Relaxed structures from a DFT study of the MnP-type NiSi(010) / 4 atomic planes of bcc Ta(110) / MnP-type NiSi(010) junction

They can include metastable forms and reference structures, such as a clean host or a free molecule. Learned potentials proposed many of the starting structures, and made any amorphous part.

The stack (86 Ni, 86 Si and 44 Ta atoms), relaxed in r2SCAN under constraints:
216
Lattice="5.5402 0 0 0 15.3888 0 0 0 46" pbc="T T F"
Si 1.033 0.163 6.5
Ni 4.382 1.039 6.5
Si 2.874 2.728 6.5
Ni 5.065 3.604 6.5
Si 1.033 5.292 6.5
Ni 4.382 6.169 6.5
Si 2.874 7.857 6.5
Ni 5.065 8.734 6.5
Si 1.033 10.422 6.5
Ni 4.382 11.298 6.5
Si 2.874 12.987 6.5
Ni 5.065 13.863 6.5
Ni 2.295 1.119 8.173
Si 0.104 1.995 8.173
Ni 1.612 3.683 8.173
Si 3.803 4.56 8.173
Ni 2.295 6.248 8.173
Si 0.104 7.125 8.173
Ni 1.612 8.813 8.173
Si 3.803 9.689 8.173
Ni 2.295 11.378 8.173
Si 0.104 12.254 8.173
Ni 1.612 13.943 8.173
Si 3.803 14.819 8.173
Si 1.033 0.163 9.847
Ni 4.382 1.039 9.847
Si 2.874 2.728 9.847
Ni 5.065 3.604 9.847
Si 1.033 5.292 9.847
Ni 4.382 6.169 9.847
Si 2.874 7.857 9.847
Ni 5.065 8.734 9.847
Si 1.033 10.422 9.847
Ni 4.382 11.298 9.847
Si 2.874 12.987 9.847
Ni 5.065 13.863 9.847
Ni 2.3 1.11 11.528
Si 0.157 2.007 11.457
Ni 1.624 3.728 11.479
Si 3.795 4.601 11.479
Ni 2.284 6.289 11.514
Si 0.101 7.141 11.516
Ni 1.617 8.81 11.529
Ni 2.279 11.349 11.541
Si 0.07 12.223 11.548
Ni 1.604 13.911 11.533
Si 3.788 14.77 11.519
Si 3.817 9.67 11.552
Ni 4.393 1.067 13.053
Si 2.944 2.825 13.103
Ni 5.113 3.622 13.081
Si 0.998 0.128 13.167
Si 1.035 5.338 13.209
Ni 4.369 6.194 13.167
Si 1.032 10.321 13.224
Ni 4.355 11.228 13.246
Si 2.843 12.913 13.222
Ni 5.049 13.846 13.214
Si 2.827 7.862 13.271
Ni 5.04 8.684 13.266
Ni 2.313 1.248 14.604
Si 0.148 1.969 14.746
Si 3.812 4.583 14.73
Si 0.25 12.181 14.722
Ni 1.623 3.681 14.757
Ni 2.263 11.243 14.845
Ni 1.634 13.973 14.811
Si 3.816 15.106 14.805
Ni 2.283 6.225 14.899
Si 0.011 7.018 14.948
Ni 1.657 8.747 15.046
Si 3.819 9.646 15.008
Ni 3.848 13.014 15.436
Ni 4.363 1.427 16.466
Ni 5.172 8.726 16.511
Ni 1.169 0.26 16.641
Si 5.115 3.596 16.575
Si 2.246 2.228 16.658
Ni 4.155 5.748 16.703
Si 1.062 10.43 16.72
Si 1.878 4.696 16.793
Si 3.102 7.832 16.785
Ni 0.259 12.601 16.928
Ni 0.996 6.831 16.971
Si 4.725 14.629 17.004
Si 2.318 13.62 17.053
Ta 0.406 1.92 18.723
Ta 3.129 3.373 18.743
Ta 4.426 10.314 18.657
Ta 3.28 0.502 18.806
Ta 0.069 4.817 18.837
Ta 1.818 8.929 18.819
Ta 2.529 6.149 18.933
Ta 4.912 7.564 18.872
Ta 1.514 11.712 18.968
Ta 3.978 13.078 18.976
Ta 0.866 14.496 19.021
Ta 1.914 1.24 21.125
Ta 4.474 2.633 21.089
Ta 1.48 4.031 21.131
Ta 0.419 9.649 21.125
Ta 4.009 5.448 21.188
Ta 0.97 6.858 21.218
Ta 3.448 8.257 21.174
Ta 2.981 11.021 21.209
Ta 4.913 15.234 21.236
Ta 5.48 12.426 21.295
Ta 2.44 13.811 21.296
Ta 0.364 1.946 23.406
Ta 2.927 3.341 23.427
Ta 5.468 4.744 23.436
Ta 3.434 0.529 23.472
Ta 2.474 6.147 23.525
Ta 5.037 7.536 23.498
Ta 2.005 8.938 23.46
Ta 4.489 10.339 23.503
Ta 1.463 11.754 23.583
Ta 3.971 13.134 23.636
Ta 0.94 14.535 23.599
Ta 1.858 1.318 25.695
Ta 1.296 4.082 25.721
Ta 4.367 2.647 25.76
Ta 3.946 5.401 25.793
Ta 3.668 8.207 25.794
Ta 0.538 9.61 25.752
Ta 4.956 15.295 25.838
Ta 1.094 6.827 25.916
Ta 2.99 10.945 25.86
Ta 5.43 12.418 26.029
Ta 2.515 13.888 26.032
Ni 2.69 3.006 27.736
Ni 2.235 8.821 27.744
Si 3.252 0.723 27.804
Si 0.478 2.554 27.838
Ni 0.998 0.291 27.935
Si 2.245 5.247 27.921
Si 1.256 10.936 27.92
Si 0.093 8.096 27.996
Ni 4.528 10.11 27.988
Ni 4.707 4.399 28.077
Ni 3.757 6.87 28.126
Si 3.51 12.232 28.097
Si 1.056 13.399 28.114
Ni 4.505 14.287 28.291
Ni 1.685 6.91 29.618
Si 5.051 0.736 29.746
Ni 1.135 4.28 29.714
Si 5.115 5.981 29.7
Si 3.314 8.629 29.697
Ni 1.775 1.731 29.785
Si 3.35 3.449 29.81
Ni 0.961 9.487 29.805
Ni 1.658 12.011 29.937
Si 4.974 11.146 29.961
Si 3.163 13.711 30.03
Ni 0.987 14.476 30.118
Ni 3.888 1.845 31.408
Si 0.532 2.713 31.415
Si 2.31 5.297 31.373
Ni 3.836 6.959 31.39
Si 0.5 7.799 31.394
Si 2.326 0.221 31.506
Ni 4.548 4.406 31.464
Ni 4.479 9.468 31.5
Si 2.282 10.331 31.466
Ni 3.729 12.053 31.625
Si 0.35 12.895 31.589
Ni 4.467 14.668 31.622
Si 3.262 3.442 33.121
Ni 1.071 4.316 33.11
Si 5.067 6.003 33.117
Ni 1.717 6.845 33.118
Si 3.225 8.516 33.149
Ni 1.026 14.583 33.134
Si 5.088 0.922 33.153
Ni 1.744 1.769 33.162
Ni 1.042 9.382 33.152
Si 5.079 11.069 33.192
Ni 1.697 11.957 33.19
Si 3.169 13.693 33.207
Si 2.299 0.124 34.818
Ni 3.808 1.812 34.818
Si 0.459 2.689 34.818
Ni 4.49 4.377 34.818
Si 2.299 5.254 34.818
Ni 3.808 6.942 34.818
Si 0.459 7.818 34.818
Ni 4.49 9.507 34.818
Si 2.299 10.383 34.818
Ni 3.808 12.072 34.818
Si 0.459 12.948 34.818
Ni 4.49 14.636 34.818
Si 5.069 0.857 36.491
Ni 1.72 1.733 36.491
Si 3.229 3.421 36.491
Ni 1.038 4.298 36.491
Si 5.069 5.986 36.491
Ni 1.72 6.863 36.491
Si 3.229 8.551 36.491
Ni 1.038 9.427 36.491
Si 5.069 11.116 36.491
Ni 1.72 11.992 36.491
Si 3.229 13.681 36.491
Ni 1.038 14.557 36.491
Si 2.299 0.124 38.165
Ni 3.808 1.812 38.165
Si 0.459 2.689 38.165
Ni 4.49 4.377 38.165
Si 2.299 5.254 38.165
Ni 3.808 6.942 38.165
Si 0.459 7.818 38.165
Ni 4.49 9.507 38.165
Si 2.299 10.383 38.165
Ni 3.808 12.072 38.165
Si 0.459 12.948 38.165
Ni 4.49 14.636 38.165

The stack (89 Ni, 89 Si and 44 Ta atoms), relaxed in r2SCAN under constraints:
222
Lattice="5.5402 0 0 0 15.3888 0 0 0 46" pbc="T T F"
Si 1.585 0.031 6.5
Ni 4.934 0.907 6.5
Si 3.426 2.596 6.5
Ni 0.077 3.472 6.5
Si 1.585 5.161 6.5
Ni 4.934 6.037 6.5
Si 3.426 7.725 6.5
Ni 0.077 8.602 6.5
Si 1.585 10.29 6.5
Ni 4.934 11.167 6.5
Si 3.426 12.855 6.5
Ni 0.077 13.731 6.5
Ni 2.847 0.987 8.173
Si 0.656 1.863 8.173
Ni 2.164 3.552 8.173
Si 4.355 4.428 8.173
Ni 2.847 6.116 8.173
Si 0.656 6.993 8.173
Ni 2.164 8.681 8.173
Si 4.355 9.558 8.173
Ni 2.847 11.246 8.173
Si 0.656 12.122 8.173
Ni 2.164 13.811 8.173
Si 4.355 14.687 8.173
Si 1.585 0.031 9.847
Ni 4.934 0.907 9.847
Si 3.426 2.596 9.847
Ni 0.077 3.472 9.847
Si 1.585 5.161 9.847
Ni 4.934 6.037 9.847
Si 3.426 7.725 9.847
Ni 0.077 8.602 9.847
Si 1.585 10.29 9.847
Ni 4.934 11.167 9.847
Si 3.426 12.855 9.847
Ni 0.077 13.731 9.847
Ni 2.855 0.971 11.512
Si 0.703 1.89 11.468
Ni 2.178 3.597 11.485
Si 4.376 4.481 11.512
Ni 2.841 6.155 11.521
Si 0.638 6.982 11.535
Ni 2.148 8.683 11.518
Si 4.33 9.55 11.509
Ni 2.835 11.239 11.537
Si 0.632 12.109 11.539
Ni 2.162 13.786 11.543
Si 4.35 14.633 11.525
Ni 4.949 0.927 13.057
Si 3.504 2.652 13.07
Ni 0.124 3.48 13.136
Si 1.549 0.01 13.161
Si 1.621 5.19 13.196
Ni 4.903 6.097 13.249
Ni 0.029 8.581 13.165
Si 1.578 10.222 13.22
Ni 4.939 11.102 13.215
Si 3.398 12.778 13.24
Ni 0.056 13.715 13.245
Si 3.309 7.727 13.276
Ni 2.85 1.085 14.64
Ni 2.22 3.434 14.715
Si 4.164 4.448 14.719
Si 0.674 1.814 14.803
Si 0.82 12.098 14.772
Ni 2.19 13.89 14.806
Si 4.396 14.993 14.825
Si 4.329 9.439 14.885
Ni 2.854 11.096 14.866
Ni 2.796 6.186 14.95
Si 0.4 7.222 15.03
Ni 2.134 8.683 15.076
Ni 0.624 5.02 15.293
Ni 4.36 12.906 15.464
Ni 4.856 1.27 16.472
Ni 1.662 0.181 16.687
Si 2.772 2.12 16.698
Ni 5.5 8.83 16.67
Si 1.567 10.384 16.748
Si 5.406 3.389 16.803
Si 3.572 7.591 16.809
Si 2.253 4.552 16.879
Ni 4.409 5.458 16.929
Si 4.041 11.131 16.929
Ni 1.369 6.767 17.029
Ni 0.657 12.464 17.033
Si 2.766 13.575 17.091
Si 5.231 14.542 17.081
Ta 0.889 1.813 18.81
Ta 3.777 0.415 18.879
Ta 3.526 3.284 18.866
Ta 2.396 8.827 18.873
Ta 0.493 4.698 18.955
Ta 2.951 6.059 19.031
Ta 5.408 7.43 18.986
Ta 5.143 10.226 19.003
Ta 2.097 11.628 19.021
Ta 4.48 12.997 19.043
Ta 1.365 14.387 19.111
Ta 2.406 1.139 21.22
Ta 4.947 2.519 21.191
Ta 1.931 3.925 21.245
Ta 4.479 5.327 21.306
Ta 1.457 6.732 21.327
Ta 3.977 8.146 21.281
Ta 1.011 9.52 21.266
Ta 3.51 10.926 21.325
Ta 5.415 15.152 21.333
Ta 0.457 12.336 21.368
Ta 2.963 13.723 21.39
Ta 0.895 1.845 23.509
Ta 3.408 3.245 23.527
Ta 3.944 0.424 23.602
Ta 0.404 4.639 23.577
Ta 2.943 6.035 23.631
Ta 5.523 7.419 23.627
Ta 2.532 8.825 23.587
Ta 5.027 10.237 23.574
Ta 1.988 11.652 23.631
Ta 4.459 13.057 23.715
Ta 1.422 14.433 23.712
Ta 2.416 1.19 25.818
Ta 4.884 2.522 25.835
Ta 1.748 3.928 25.889
Ta 1.055 9.551 25.851
Ta 3.489 10.905 25.912
Ta 4.295 5.339 25.965
Ta 1.57 6.784 26.033
Ta 4.172 8.144 25.951
Ta 0.45 12.283 25.982
Ta 2.919 13.79 26.122
Ta 5.538 15.143 26.111
Si 4.024 1.117 27.883
Si 1.037 1.935 27.891
Ni 3.121 3.163 27.896
Ni 2.816 8.978 27.944
Si 5.258 3.986 27.958
Ni 5.073 10.188 27.962
Si 1.683 11.12 27.998
Si 4.117 12.294 27.957
Si 0.611 8.248 28.079
Ni 0.073 6.129 28.236
Si 2.095 5.108 28.306
Si 3.536 6.909 28.269
Si 0.842 13.435 28.308
Ni 2.024 15.328 28.292
Ni 4.336 14.476 28.518
Ni 3.283 10.821 29.58
Ni 4.792 2.686 29.685
Ni 1.262 9.498 29.856
Ni 1.54 6.987 30.108
Ni 4.721 12.76 30.069
Si 4.734 0.606 30.231
Si 2.78 3.479 30.227
Ni 0.758 4.515 30.221
Si 3.256 8.571 30.229
Si 2.858 13.89 30.173
Ni 1.41 1.661 30.281
Si 4.877 6.223 30.372
Ni 1.477 12.078 30.393
Ni 0.767 14.511 30.417
Si 5.176 10.672 30.556
Ni 3.543 1.872 31.835
Ni 4.204 4.502 31.842
Si 0.388 8.102 31.765
Si 0.213 2.82 31.852
Si 2.029 5.357 31.882
Ni 3.551 7.037 31.945
Si 2.043 10.387 31.92
Si 2.054 0.176 31.957
Ni 4.211 14.652 31.996
Ni 4.174 9.501 32.144
Ni 3.504 12.096 32.055
Si 0.194 12.955 32.092
Si 4.774 0.954 33.571
Ni 1.432 1.819 33.562
Si 2.989 3.484 33.554
Ni 0.773 4.356 33.579
Si 4.786 6.031 33.602
Ni 1.415 6.889 33.592
Ni 0.739 9.441 33.638
Si 2.925 13.722 33.635
Ni 0.752 14.636 33.628
Si 2.876 8.569 33.684
Si 4.803 11.157 33.654
Ni 1.461 11.999 33.657
Si 2.017 0.175 35.283
Ni 3.525 1.863 35.283
Si 0.176 2.74 35.283
Ni 4.208 4.428 35.283
Si 2.017 5.305 35.283
Ni 3.525 6.993 35.283
Si 0.176 7.87 35.283
Ni 4.208 9.558 35.283
Si 2.017 10.434 35.283
Ni 3.525 12.123 35.283
Si 0.176 12.999 35.283
Ni 4.208 14.687 35.283
Si 4.787 0.908 36.957
Ni 1.438 1.784 36.957
Si 2.946 3.472 36.957
Ni 0.755 4.349 36.957
Si 4.787 6.037 36.957
Ni 1.438 6.914 36.957
Si 2.946 8.602 36.957
Ni 0.755 9.479 36.957
Si 4.787 11.167 36.957
Ni 1.438 12.043 36.957
Si 2.946 13.732 36.957
Ni 0.755 14.608 36.957
Si 2.017 0.175 38.63
Ni 3.525 1.863 38.63
Si 0.176 2.74 38.63
Ni 4.208 4.428 38.63
Si 2.017 5.305 38.63
Ni 3.525 6.993 38.63
Si 0.176 7.87 38.63
Ni 4.208 9.558 38.63
Si 2.017 10.434 38.63
Ni 3.525 12.123 38.63
Si 0.176 12.999 38.63
Ni 4.208 14.687 38.63

One of the parted halves (44 Ni, 44 Si and 44 Ta atoms), relaxed in r2SCAN with the first 36 atoms held:
132
Lattice="5.5402 0 0 0 15.3888 0 0 0 46" pbc="T T F"
Si 1.585 0.031 6.5
Ni 4.934 0.907 6.5
Si 3.426 2.596 6.5
Ni 0.077 3.472 6.5
Si 1.585 5.161 6.5
Ni 4.934 6.037 6.5
Si 3.426 7.725 6.5
Ni 0.077 8.602 6.5
Si 1.585 10.29 6.5
Ni 4.934 11.167 6.5
Si 3.426 12.855 6.5
Ni 0.077 13.731 6.5
Ni 2.847 0.987 8.173
Si 0.656 1.863 8.173
Ni 2.164 3.552 8.173
Si 4.355 4.428 8.173
Ni 2.847 6.116 8.173
Si 0.656 6.993 8.173
Ni 2.164 8.681 8.173
Si 4.355 9.558 8.173
Ni 2.847 11.246 8.173
Si 0.656 12.122 8.173
Ni 2.164 13.811 8.173
Si 4.355 14.687 8.173
Si 1.585 0.031 9.847
Ni 4.934 0.907 9.847
Si 3.426 2.596 9.847
Ni 0.077 3.472 9.847
Si 1.585 5.161 9.847
Ni 4.934 6.037 9.847
Si 3.426 7.725 9.847
Ni 0.077 8.602 9.847
Si 1.585 10.29 9.847
Ni 4.934 11.167 9.847
Si 3.426 12.855 9.847
Ni 0.077 13.731 9.847
Ni 2.857 0.97 11.512
Si 0.704 1.889 11.47
Ni 2.179 3.596 11.485
Si 4.377 4.479 11.513
Ni 2.841 6.154 11.521
Si 0.638 6.982 11.537
Ni 2.148 8.682 11.52
Si 4.331 9.55 11.511
Ni 2.834 11.237 11.54
Si 0.631 12.107 11.542
Ni 2.163 13.784 11.544
Si 4.351 14.632 11.526
Ni 4.953 0.924 13.061
Si 3.508 2.65 13.069
Ni 0.128 3.478 13.139
Si 1.553 0.009 13.163
Si 1.625 5.188 13.198
Ni 4.905 6.094 13.25
Ni 0.026 8.578 13.171
Si 1.577 10.219 13.225
Ni 4.937 11.1 13.22
Si 3.396 12.775 13.243
Ni 0.058 13.714 13.245
Si 3.307 7.722 13.278
Ni 2.859 1.084 14.642
Ni 2.23 3.432 14.719
Si 4.173 4.443 14.721
Si 0.684 1.813 14.805
Si 0.82 12.096 14.773
Ni 2.192 13.889 14.809
Si 4.4 14.987 14.829
Si 4.322 9.434 14.889
Ni 2.848 11.09 14.877
Ni 2.803 6.178 14.953
Si 0.388 7.214 15.037
Ni 2.127 8.673 15.078
Ni 0.632 5.013 15.297
Ni 4.361 12.896 15.462
Ni 4.871 1.262 16.473
Ni 1.677 0.184 16.691
Si 2.792 2.121 16.704
Ni 5.493 8.826 16.674
Si 5.41 3.382 16.815
Si 3.57 7.588 16.809
Si 1.568 10.365 16.759
Si 2.263 4.547 16.886
Ni 4.419 5.458 16.93
Si 4.047 11.119 16.936
Ni 1.374 6.767 17.029
Ni 0.654 12.445 17.036
Si 2.766 13.565 17.091
Si 5.246 14.532 17.078
Ta 0.918 1.819 18.82
Ta 3.797 0.413 18.882
Ta 3.542 3.288 18.884
Ta 2.401 8.817 18.891
Ta 0.501 4.702 18.961
Ta 2.959 6.057 19.035
Ta 5.414 7.423 18.991
Ta 5.136 10.214 19.024
Ta 2.092 11.618 19.029
Ta 4.483 12.99 19.042
Ta 1.376 14.386 19.112
Ta 2.43 1.149 21.224
Ta 4.979 2.529 21.211
Ta 1.962 3.927 21.257
Ta 4.498 5.329 21.301
Ta 1.458 6.727 21.322
Ta 3.959 8.14 21.284
Ta 0.994 9.508 21.294
Ta 3.502 10.91 21.339
Ta 5.433 15.159 21.303
Ta 0.463 12.324 21.354
Ta 2.978 13.72 21.354
Ta 3.966 0.447 23.601
Ta 0.951 1.843 23.572
Ta 3.477 3.237 23.567
Ta 0.463 4.628 23.606
Ta 2.975 6.025 23.627
Ta 5.487 7.422 23.625
Ta 2.475 8.824 23.635
Ta 4.998 10.234 23.636
Ta 1.446 14.433 23.637
Ta 1.974 11.632 23.654
Ta 4.48 13.037 23.67
Ta 2.465 1.153 25.832
Ta 4.983 2.538 25.819
Ta 1.956 3.924 25.828
Ta 4.475 5.323 25.847
Ta 5.498 15.144 25.85
Ta 1.472 6.728 25.852
Ta 4.002 8.12 25.859
Ta 0.955 9.529 25.867
Ta 3.463 10.928 25.866
Ta 0.458 12.332 25.884
Ta 2.973 13.752 25.867

One of the parted halves (42 Ni and 42 Si atoms), relaxed in r2SCAN with the first 36 atoms held:
84
Lattice="5.5402 0 0 0 15.3888 0 0 0 46" pbc="T T F"
Si 2.345 0.139 35.077
Ni 3.854 1.827 35.077
Si 0.504 2.704 35.077
Ni 4.536 4.392 35.077
Si 2.345 5.268 35.077
Ni 3.854 6.957 35.077
Si 0.504 7.833 35.077
Ni 4.536 9.521 35.077
Si 2.345 10.398 35.077
Ni 3.854 12.086 35.077
Si 0.504 12.963 35.077
Ni 4.536 14.651 35.077
Si 5.115 0.871 36.75
Ni 1.766 1.748 36.75
Si 3.275 3.436 36.75
Ni 1.083 4.313 36.75
Si 5.115 6.001 36.75
Ni 1.766 6.877 36.75
Si 3.275 8.566 36.75
Ni 1.083 9.442 36.75
Si 5.115 11.13 36.75
Ni 1.766 12.007 36.75
Si 3.275 13.695 36.75
Ni 1.083 14.572 36.75
Si 2.345 0.139 38.423
Ni 3.854 1.827 38.423
Si 0.504 2.704 38.423
Ni 4.536 4.392 38.423
Si 2.345 5.268 38.423
Ni 3.854 6.957 38.423
Si 0.504 7.833 38.423
Ni 4.536 9.521 38.423
Si 2.345 10.398 38.423
Ni 3.854 12.086 38.423
Si 0.504 12.963 38.423
Ni 4.536 14.651 38.423
Si 2.423 0.116 28.468
Ni 3.855 1.849 28.542
Si 0.427 2.677 28.464
Ni 4.535 4.411 28.543
Si 2.426 5.242 28.469
Ni 3.855 6.978 28.543
Si 0.424 7.809 28.466
Ni 4.533 9.542 28.541
Si 2.423 10.372 28.467
Ni 3.854 12.107 28.544
Si 0.422 12.939 28.469
Ni 4.533 14.674 28.543
Si 5.116 0.854 30.074
Ni 1.754 1.747 30.082
Si 3.274 3.416 30.075
Ni 1.095 4.311 30.081
Si 5.117 5.981 30.073
Ni 1.754 6.876 30.079
Si 3.273 8.547 30.074
Ni 1.094 9.441 30.082
Si 5.117 11.11 30.073
Ni 1.754 12.005 30.08
Si 3.271 13.677 30.073
Ni 1.093 14.572 30.082
Si 2.354 0.134 31.732
Si 0.494 2.698 31.734
Si 2.354 5.263 31.732
Si 0.495 7.826 31.732
Si 2.354 10.393 31.732
Si 0.495 12.957 31.732
Ni 3.852 1.826 31.769
Ni 4.538 4.391 31.769
Ni 3.852 6.954 31.767
Ni 4.537 9.52 31.769
Ni 3.853 12.084 31.768
Ni 4.537 14.65 31.767
Si 5.126 0.871 33.419
Ni 1.764 1.738 33.408
Si 3.264 3.435 33.419
Ni 1.086 4.303 33.407
Si 5.126 6.001 33.419
Ni 1.764 6.867 33.407
Si 3.264 8.564 33.419
Ni 1.086 9.432 33.407
Si 5.127 11.131 33.419
Ni 1.764 11.997 33.407
Si 3.264 13.695 33.418
Ni 1.085 14.562 33.406
